Sr4MgZnAs4 (Cm)

Sr4MgZnAs4 was derived from Sr2MgSb2 (Cmc21; itself a constructed crystal) by replacing 50% of the Mg by Zn in an ordered pattern, then replacing Sb by As.

Structure relaxed by HSE06 in the program VASP. Also run on that structure: GLLB-SC (GPAW). Relaxed separately: r2SCAN (VASP) and the machine-learned potential MACE-MPA-0+D3(BJ).

Computing times, on virtual CPUs of a shared Intel Xeon server
Method | k-points | One run
HSE06 (VASP) | 3×2×3 | not given
r2SCAN (VASP) | 5×3×5 | not given
GLLB-SC (GPAW) | 5×3×5 | 4 min on 2 CPUs
M06-SX (VASP) | 3×2×3 | not given
MACE-MPA-0+D3(BJ) | n/a | under 1 s on 1 CPU
One run is the wall time to compute the 10-atom cell from scratch, at fixed geometry with those k-points, plus any analysis of its bands, orbitals and charges, which differs between methods. Semilocal runs correct the energies, forces and stresses of HSE06 (VASP) for a coarse k-mesh, and a single run's time leaves them out.

The HSE06 k-mesh is coarse, which can put its gap about 0.1 eV off.

The crystal is monoclinic (Cm). Its primitive cell in extended XYZ format, in Å:
10
Lattice="1.1371 -4.2429 0 0.1298 0.0348 7.6584 -7.49 -4.2811 0.0284" pbc="T T T"
Zn -0.862 -2.505 4.95
Mg -5.383 -5.99 1.192
Sr -6.898 -4.122 3.892
Sr 0.671 -4.368 7.651
Sr -4.071 -3.365 6.4
Sr -2.112 -5.114 2.608
As -4.704 -3.535 1.809
As -1.453 -4.937 5.599
As -0.389 -2.378 2.307
As -5.844 -6.114 6.129

Property | Method and value
Band gap (eV) | HSE06 gives 1.46, r2SCAN gives 1.16, GLLB-SC gives 1.68
Formation energy (eV/atom) | HSE06 gives −1.152, r2SCAN gives −1.214, MACE-MPA-0+D3(BJ) gives −1.019
Volume per atom (Å³) | HSE06 gives 28.07, r2SCAN gives 28.06, MACE-MPA-0+D3(BJ) gives 26.91
Bulk modulus (GPa) | MACE-MPA-0+D3(BJ) gives 46
Harmonic-mean electron mass (m_e) | r2SCAN gives 0.168
Harmonic-mean hole mass (m_e) | r2SCAN gives 0.35

In HSE06 the gap is direct; the valence edge is mainly As p; the conduction edge is mainly As s and Zn s.

At 0 K, MACE-MPA-0+D3(BJ) finds no imaginary vibration in a supercell of 20 atoms.